Relaxed structures from a DFT study of the Ga vacancy at the As core of the 30° Shockley partial in GaAs (F-43m)

They can include metastable forms and reference structures, such as a clean host or a free molecule. Learned potentials proposed many of the starting structures, and made any amorphous part.

The defect in the dipole's cell (As288Ga287, charge -1), relaxed in r2SCAN:
575
Lattice="21.4436 -19.6645 0.9696 20.3312 19.6645 -0.8532 0 0 16.0337" pbc="T T T"
As 12.496 9.399 -0.364
Ga 28.726 10.257 -0.282
As 17.2 6.136 -0.187
As 24.159 6.126 -0.152
Ga 19.52 6.942 -0.154
Ga 26.464 6.95 -0.204
As 19.487 9.393 -0.163
As 26.431 9.402 -0.206
Ga 14.828 10.215 -0.235
Ga 21.803 10.205 -0.155
As 14.851 12.677 -0.206
Ga 17.273 3.686 -0.122
Ga 24.225 3.674 -0.1
As 21.796 12.655 -0.116
Ga 17.183 13.49 -0.131
Ga 24.104 13.471 -0.14
As 24.104 15.914 -0.051
As 17.246 15.946 -0.044
Ga 19.58 16.776 -0.015
Ga 12.875 -2.876 0.226
Ga 26.859 -2.863 0.232
Ga 10.664 -6.111 0.428
As 10.589 -3.664 0.403
As 31.639 -3.589 0.393
Ga 31.619 -6.073 0.493
As 8.38 -6.975 0.605
Ga 6.058 -2.914 0.772
Ga 33.996 -2.804 0.861
As 6.231 -0.469 0.931
Ga 3.988 0.395 0.932
As 41.229 -0.426 1.102
Ga 38.941 0.413 1.162
As 4.273 2.843 1.2
Ga 6.68 3.545 1.244
As 34.162 -0.36 1.28
As 6.674 6.046 1.356
Ga 34.491 3.762 1.505
As 34.524 6.207 1.533
Ga 8.995 6.889 1.541
Ga 11.326 10.245 1.613
As 11.433 2.814 1.696
As 32.193 3.003 1.674
As 13.694 6.132 1.721
Ga 29.912 7.013 1.672
As 29.889 9.453 1.694
As 9.404 -0.529 1.815
Ga 13.736 3.677 1.805
Ga 27.685 3.685 1.849
As 27.627 6.142 1.79
Ga 16.02 6.948 1.803
As 16 9.404 1.783
As 22.962 9.388 1.845
Ga 18.325 10.215 1.838
Ga 25.271 10.207 1.809
As 25.259 12.654 1.845
As 18.434 2.858 1.905
As 25.388 2.855 1.907
Ga 20.749 3.668 1.916
As 20.683 6.121 1.859
Ga 22.996 6.936 1.852
As 18.334 12.671 1.877
Ga 20.654 13.488 1.898
As 23.22 -0.425 2.04
As 30.044 -0.408 1.952
Ga 18.532 0.406 2.035
Ga 25.521 0.401 2.004
As 20.695 15.943 1.989
Ga 23.011 16.774 1.974
As 16.214 -0.407 2.055
Ga 11.583 0.384 2.065
As 18.739 -16.786 2.21
Ga 21.058 -15.966 2.177
As 21.036 -3.688 2.179
Ga 16.362 -2.858 2.186
Ga 23.351 -2.878 2.184
As 21.114 -13.508 2.253
Ga 16.499 -12.658 2.311
Ga 23.441 -12.701 2.26
As 16.497 -10.206 2.33
As 23.455 -10.241 2.288
Ga 18.809 -9.402 2.287
Ga 25.783 -9.438 2.331
As 25.769 -6.976 2.303
As 18.782 -6.948 2.265
Ga 14.121 -6.115 2.326
Ga 21.097 -6.142 2.251
As 14.055 -3.656 2.254
As 28.05 -3.687 2.28
Ga 30.369 -2.823 2.318
Ga 11.855 -9.368 2.443
As 11.812 -6.909 2.444
Ga 28.092 -6.146 2.374
Ga 32.17 0.661 2.375
As 30.455 -10.288 2.476
As 32.789 -6.941 2.533
Ga 9.506 -2.851 2.463
Ga 7.23 -6.185 2.636
As 7.243 -3.758 2.704
Ga 35.13 -6.149 2.756
As 35.185 -3.69 2.843
Ga 37.542 -2.886 2.939
Ga 7.498 0.372 2.948
As 2.863 -0.427 2.96
Ga 0.576 0.411 3.03
As 37.79 -0.431 3.148
Ga 35.509 0.376 3.245
As 7.786 2.81 3.333
As 35.619 2.869 3.46
Ga 10.151 3.577 3.614
As 10.166 6.064 3.595
Ga 33.374 7.023 3.551
As 12.494 9.405 3.647
Ga 31.088 3.856 3.689
As 31.052 6.272 3.679
Ga 12.489 6.93 3.696
Ga 28.736 10.23 3.725
As 14.932 2.854 3.84
As 28.847 2.864 3.84
As 17.194 6.127 3.822
Ga 26.468 6.95 3.801
As 19.489 9.393 3.844
As 26.433 9.399 3.801
Ga 14.824 10.222 3.775
As 14.842 12.685 3.806
As 21.921 2.849 3.928
Ga 17.253 3.674 3.889
Ga 24.224 3.668 3.905
As 24.163 6.122 3.853
Ga 19.515 6.939 3.856
Ga 21.807 10.209 3.852
As 21.809 12.664 3.89
Ga 17.174 13.492 3.884
Ga 24.123 13.485 3.865
As 24.16 15.939 3.946
As 19.743 -0.418 4.033
Ga 22.046 0.396 4.025
Ga 28.915 0.382 3.976
As 17.224 15.948 3.979
Ga 19.553 16.778 4.003
As 12.729 -0.428 4.14
As 26.631 -0.427 4.051
Ga 15.041 0.406 4.063
As 22.206 -16.79 4.171
Ga 17.584 -15.957 4.231
Ga 24.548 -15.976 4.173
As 17.551 -3.68 4.189
As 24.528 -3.703 4.213
Ga 19.859 -2.87 4.167
Ga 26.846 -2.873 4.248
As 17.641 -13.496 4.299
As 24.601 -13.518 4.265
Ga 19.956 -12.685 4.264
Ga 26.945 -12.736 4.316
As 26.962 -10.262 4.343
As 19.964 -10.227 4.289
Ga 15.338 -9.389 4.34
Ga 22.285 -9.42 4.287
As 22.263 -6.964 4.265
As 15.304 -6.938 4.316
Ga 24.587 -6.159 4.29
Ga 17.614 -6.133 4.264
Ga 12.908 -2.872 4.285
As 13.032 -10.199 4.416
As 29.298 -6.948 4.403
As 31.656 -3.585 4.397
Ga 29.289 -9.427 4.451
Ga 10.66 -6.114 4.486
Ga 31.625 -6.07 4.497
As 10.61 -3.65 4.501
As 8.382 -6.994 4.615
Ga 6.148 -2.916 4.743
Ga 34.036 -2.84 4.853
As 6.334 -0.454 4.927
Ga 32.256 0.658 4.86
Ga 4.046 0.408 4.974
As 41.163 -0.422 5.129
Ga 38.875 0.418 5.202
As 4.246 2.867 5.219
As 34.379 -0.425 5.274
Ga 6.592 3.684 5.293
As 6.648 6.139 5.387
Ga 34.511 3.774 5.483
As 34.529 6.22 5.54
As 32.231 2.984 5.639
Ga 8.989 6.927 5.556
Ga 11.326 10.256 5.622
As 11.387 2.784 5.705
As 13.68 6.114 5.729
Ga 29.906 7.011 5.712
As 29.891 9.444 5.718
Ga 13.72 3.65 5.804
Ga 27.675 3.684 5.826
As 27.621 6.139 5.799
Ga 16.01 6.938 5.809
As 15.996 9.396 5.788
Ga 18.324 10.209 5.845
Ga 25.271 10.199 5.817
As 30.243 -0.35 5.946
As 18.446 2.857 5.906
As 25.38 2.851 5.914
Ga 20.756 3.67 5.921
As 20.687 6.122 5.865
Ga 22.999 6.935 5.857
As 22.961 9.386 5.852
As 25.254 12.646 5.856
As 18.336 12.665 5.881
Ga 20.657 13.486 5.902
As 16.303 -0.419 6.032
Ga 18.593 0.407 6.024
Ga 25.481 0.396 6.037
As 20.704 15.941 5.984
Ga 23.021 16.775 5.966
As 23.19 -0.431 6.057
As 18.725 -16.781 6.22
Ga 21.048 -15.96 6.186
As 21.027 -3.691 6.189
Ga 16.399 -2.871 6.194
Ga 23.343 -2.883 6.195
Ga 11.615 0.375 6.226
As 21.111 -13.503 6.261
Ga 16.503 -12.651 6.317
Ga 23.437 -12.692 6.271
As 16.494 -10.199 6.342
As 23.456 -10.234 6.296
Ga 18.808 -9.4 6.298
Ga 25.787 -9.433 6.338
As 25.778 -6.968 6.309
As 18.775 -6.947 6.276
Ga 14.151 -6.151 6.336
Ga 21.092 -6.145 6.261
As 14.109 -3.701 6.263
As 28.073 -3.668 6.284
Ga 30.398 -2.785 6.316
Ga 11.874 -9.428 6.44
As 11.856 -6.992 6.431
Ga 28.105 -6.133 6.38
As 30.452 -10.262 6.489
As 32.786 -6.932 6.545
Ga 7.227 -6.213 6.643
Ga 9.515 -3.005 6.626
As 7.218 -3.778 6.731
Ga 35.125 -6.143 6.776
As 35.168 -3.683 6.879
As 2.843 -0.424 6.947
Ga 37.518 -2.87 6.961
Ga 0.566 0.416 7.013
Ga 7.329 0.422 7.001
As 9.511 -0.611 7.25
As 37.71 -0.41 7.204
Ga 35.414 0.456 7.333
As 7.755 2.843 7.314
As 35.603 2.918 7.48
Ga 10.142 3.6 7.617
As 10.158 6.08 7.601
Ga 33.37 7.017 7.573
Ga 31.088 3.737 7.677
As 31.072 6.19 7.682
Ga 12.489 6.935 7.7
As 12.493 9.408 7.653
Ga 28.725 10.228 7.733
As 14.958 2.856 7.835
As 28.817 2.886 7.839
As 17.202 6.135 7.827
Ga 26.463 6.94 7.812
As 26.428 9.388 7.81
Ga 14.827 10.218 7.781
As 14.85 12.679 7.81
Ga 28.998 0.44 7.91
As 21.924 2.848 7.936
Ga 17.27 3.685 7.888
Ga 24.227 3.67 7.914
As 24.158 6.121 7.863
Ga 19.522 6.944 7.862
As 19.49 9.396 7.852
Ga 21.807 10.208 7.861
As 21.802 12.661 7.899
Ga 17.181 13.491 7.886
Ga 24.113 13.476 7.873
As 26.697 -0.415 8.026
Ga 15.212 0.417 8.037
Ga 22.036 0.395 8.048
As 17.24 15.947 7.973
As 24.13 15.927 7.952
Ga 19.571 16.778 8.005
As 12.968 -0.458 8.121
As 19.738 -0.419 8.058
As 22.193 -16.786 8.182
Ga 17.588 -15.951 8.248
Ga 24.526 -15.965 8.197
As 17.551 -3.682 8.216
As 24.538 -3.699 8.218
Ga 19.86 -2.871 8.185
Ga 26.857 -2.866 8.248
As 17.641 -13.491 8.309
As 24.593 -13.508 8.28
Ga 19.958 -12.684 8.277
As 19.969 -10.226 8.298
Ga 22.29 -9.42 8.3
As 22.269 -6.962 8.273
Ga 24.594 -6.159 8.3
Ga 17.611 -6.136 8.283
Ga 12.975 -2.918 8.285
Ga 26.927 -12.704 8.355
As 26.954 -10.241 8.368
Ga 15.331 -9.394 8.361
As 15.3 -6.941 8.35
As 29.293 -6.943 8.418
As 31.638 -3.585 8.411
As 13.019 -10.196 8.455
Ga 29.286 -9.42 8.47
Ga 10.726 -6.294 8.486
Ga 31.619 -6.068 8.511
As 10.748 -3.889 8.494
As 8.392 -7.009 8.619
Ga 6.099 -2.915 8.757
Ga 33.995 -2.801 8.878
As 6.142 -0.445 8.927
Ga 3.905 0.424 9.009
As 41.218 -0.424 9.138
Ga 38.933 0.416 9.188
As 4.229 2.869 9.233
As 34.163 -0.357 9.295
Ga 6.595 3.661 9.319
As 6.646 6.12 9.406
Ga 34.492 3.762 9.525
As 34.525 6.207 9.558
Ga 8.987 6.912 9.577
Ga 11.326 10.251 9.632
As 11.441 2.823 9.677
As 32.193 3.003 9.693
As 13.698 6.137 9.729
Ga 29.912 7.01 9.693
As 29.89 9.45 9.719
As 9.579 -0.625 9.78
Ga 13.757 3.684 9.794
As 27.627 6.14 9.809
Ga 16.025 6.952 9.815
As 16.002 9.407 9.798
Ga 25.274 10.207 9.823
As 18.453 2.861 9.911
As 25.388 2.854 9.924
Ga 20.762 3.674 9.927
Ga 27.685 3.683 9.866
As 20.69 6.126 9.874
Ga 23.001 6.94 9.868
As 22.965 9.39 9.86
Ga 18.327 10.217 9.854
As 18.335 12.672 9.892
As 25.262 12.653 9.857
Ga 20.656 13.488 9.914
As 30.042 -0.407 9.97
Ga 11.754 0.413 10.04
Ga 25.522 0.4 10.021
As 20.698 15.942 9.996
Ga 23.015 16.771 9.982
As 16.308 -0.413 10.082
As 23.222 -0.426 10.057
Ga 18.601 0.411 10.06
As 18.735 -16.783 10.231
Ga 21.053 -15.962 10.207
As 21.04 -3.689 10.198
Ga 16.397 -2.866 10.224
Ga 23.355 -2.879 10.202
As 21.113 -13.505 10.276
Ga 16.5 -12.659 10.331
Ga 23.439 -12.699 10.294
As 23.454 -10.24 10.313
Ga 18.811 -9.404 10.307
As 18.785 -6.95 10.285
As 25.769 -6.978 10.329
Ga 21.1 -6.144 10.27
As 14.092 -3.674 10.324
As 28.048 -3.686 10.298
Ga 30.368 -2.822 10.336
As 16.498 -10.208 10.352
Ga 25.784 -9.441 10.369
Ga 14.136 -6.133 10.368
Ga 28.091 -6.144 10.396
Ga 9.567 -3.006 10.438
Ga 32.169 0.661 10.393
As 30.452 -10.271 10.504
Ga 11.867 -9.398 10.496
As 11.836 -6.949 10.536
As 32.789 -6.936 10.551
Ga 7.234 -6.194 10.636
As 7.254 -3.763 10.699
Ga 35.129 -6.147 10.773
Ga 7.487 0.344 10.839
As 35.183 -3.688 10.86
Ga 37.54 -2.886 10.958
As 2.854 -0.435 11.027
Ga 0.57 0.412 11.072
As 37.784 -0.432 11.171
Ga 35.504 0.375 11.265
As 7.811 2.772 11.3
As 35.618 2.866 11.48
Ga 10.171 3.561 11.605
As 10.176 6.052 11.617
Ga 33.376 7.018 11.583
Ga 31.087 3.857 11.708
As 31.052 6.273 11.7
Ga 12.498 6.928 11.709
As 12.494 9.403 11.663
Ga 28.74 10.255 11.742
As 14.972 2.884 11.835
As 17.206 6.14 11.835
Ga 26.472 6.96 11.818
As 26.437 9.411 11.819
Ga 14.825 10.222 11.791
As 14.842 12.685 11.822
As 21.926 2.853 11.945
As 28.845 2.865 11.859
Ga 17.29 3.692 11.895
Ga 24.228 3.674 11.922
As 24.167 6.128 11.87
Ga 19.526 6.948 11.871
As 19.493 9.399 11.86
Ga 21.81 10.213 11.869
As 21.812 12.665 11.904
Ga 17.175 13.49 11.9
Ga 24.125 13.486 11.878
As 24.165 15.934 11.944
Ga 28.913 0.383 11.995
As 17.228 15.946 11.994
Ga 19.559 16.773 12.018
As 12.861 -0.389 12.125
As 19.766 -0.416 12.07
As 26.628 -0.425 12.07
Ga 22.063 0.401 12.052
Ga 15.167 0.455 12.062
As 22.205 -16.79 12.203
Ga 24.549 -15.982 12.232
As 17.57 -3.684 12.224
As 24.529 -3.701 12.233
Ga 19.875 -2.869 12.193
Ga 17.583 -15.958 12.253
As 17.641 -13.498 12.319
As 24.6 -13.523 12.303
Ga 19.955 -12.685 12.287
As 19.966 -10.227 12.31
Ga 22.285 -9.42 12.312
As 22.265 -6.963 12.286
Ga 24.587 -6.157 12.313
Ga 17.623 -6.137 12.29
Ga 12.872 -2.873 12.318
Ga 26.846 -2.871 12.267
Ga 26.948 -12.753 12.398
As 26.963 -10.273 12.389
Ga 15.343 -9.393 12.368
As 15.315 -6.944 12.354
As 29.296 -6.948 12.426
As 31.654 -3.587 12.416
As 13.039 -10.206 12.465
Ga 29.286 -9.427 12.483
Ga 31.624 -6.072 12.517
Ga 10.641 -6.027 12.53
As 8.379 -6.961 12.636
As 10.542 -3.524 12.603
Ga 6.148 -2.898 12.742
Ga 34.034 -2.842 12.872
As 6.508 -0.482 12.949
Ga 32.253 0.656 12.878
Ga 4.178 0.365 12.99
As 41.156 -0.428 13.156
Ga 38.871 0.416 13.225
As 4.299 2.828 13.242
As 34.375 -0.427 13.293
Ga 6.697 3.507 13.386
As 6.685 6.019 13.431
Ga 34.511 3.767 13.504
As 34.532 6.211 13.563
Ga 8.993 6.894 13.588
Ga 11.325 10.245 13.641
As 11.475 2.785 13.716
As 32.23 2.982 13.656
As 13.691 6.122 13.741
Ga 29.906 7.025 13.729
As 29.887 9.463 13.736
Ga 13.797 3.665 13.82
Ga 27.675 3.691 13.845
As 27.622 6.148 13.817
Ga 16.021 6.943 13.824
As 16 9.4 13.805
Ga 25.27 10.209 13.835
As 18.449 2.863 13.926
As 25.381 2.857 13.934
Ga 20.76 3.673 13.939
As 20.689 6.125 13.883
Ga 23.001 6.939 13.874
As 22.962 9.389 13.869
Ga 18.327 10.211 13.861
As 18.338 12.666 13.897
As 25.25 12.654 13.873
Ga 20.66 13.485 13.917
As 30.242 -0.351 13.964
As 11.435 0.289 14.023
As 20.712 15.938 13.996
Ga 23.035 16.763 13.975
As 16.305 -0.412 14.066
As 23.194 -0.426 14.086
Ga 18.599 0.413 14.054
Ga 25.484 0.402 14.06
As 18.724 -16.784 14.242
Ga 21.048 -15.964 14.214
As 21.035 -3.689 14.214
Ga 16.39 -2.868 14.21
Ga 23.349 -2.878 14.216
As 21.11 -13.506 14.284
Ga 16.504 -12.655 14.337
Ga 23.436 -12.696 14.301
As 23.456 -10.236 14.319
Ga 18.811 -9.401 14.318
As 25.778 -6.968 14.332
As 18.782 -6.948 14.299
Ga 21.096 -6.143 14.282
As 14.091 -3.68 14.288
As 28.073 -3.667 14.302
Ga 30.397 -2.786 14.335
As 16.499 -10.204 14.364
Ga 25.787 -9.433 14.369
Ga 14.14 -6.133 14.356
Ga 28.103 -6.132 14.401
As 30.454 -10.286 14.508
Ga 11.86 -9.384 14.465
As 11.833 -6.931 14.463
As 32.785 -6.94 14.562
Ga 7.217 -6.179 14.666
Ga 9.281 -2.474 14.666
Ga 35.124 -6.148 14.793
As 7.175 -3.757 14.763
As 35.169 -3.687 14.896
As 2.885 -0.441 14.932
Ga 37.522 -2.875 14.978
Ga 0.603 0.41 15.015
As 37.705 -0.414 15.223
Ga 7.967 -0.196 15.171
Ga 35.411 0.452 15.352
As 7.922 2.512 15.353
As 35.603 2.911 15.498
As 10.185 6.033 15.607
Ga 33.368 7.022 15.584
Ga 10.163 3.536 15.665
Ga 31.088 3.74 15.692
As 31.071 6.194 15.695
Ga 12.496 6.924 15.721
Ga 29 0.443 15.928
As 14.957 2.873 15.871
As 28.817 2.889 15.855
As 26.701 -0.413 16.046
Ga 15.12 0.432 16.022
As 21.92 2.852 15.958
As 12.818 -0.386 16.058
As 19.725 -0.415 16.089
Ga 22.028 0.399 16.073
As 22.216 -16.794 16.195
Ga 24.561 -15.991 16.208
As 17.545 -3.677 16.23
As 24.54 -3.694 16.237
Ga 19.855 -2.868 16.201
Ga 17.585 -15.954 16.266
As 17.641 -13.495 16.328
As 24.607 -13.528 16.292
Ga 19.956 -12.684 16.295
As 19.969 -10.226 16.317
Ga 22.288 -9.417 16.317
As 22.271 -6.96 16.292
Ga 24.593 -6.152 16.316
Ga 17.608 -6.131 16.298
Ga 26.953 -12.746 16.365
As 26.963 -10.27 16.379
Ga 15.33 -9.39 16.374
As 29.294 -6.952 16.433
As 15.298 -6.937 16.359
As 13.018 -10.187 16.459
Ga 29.287 -9.431 16.483
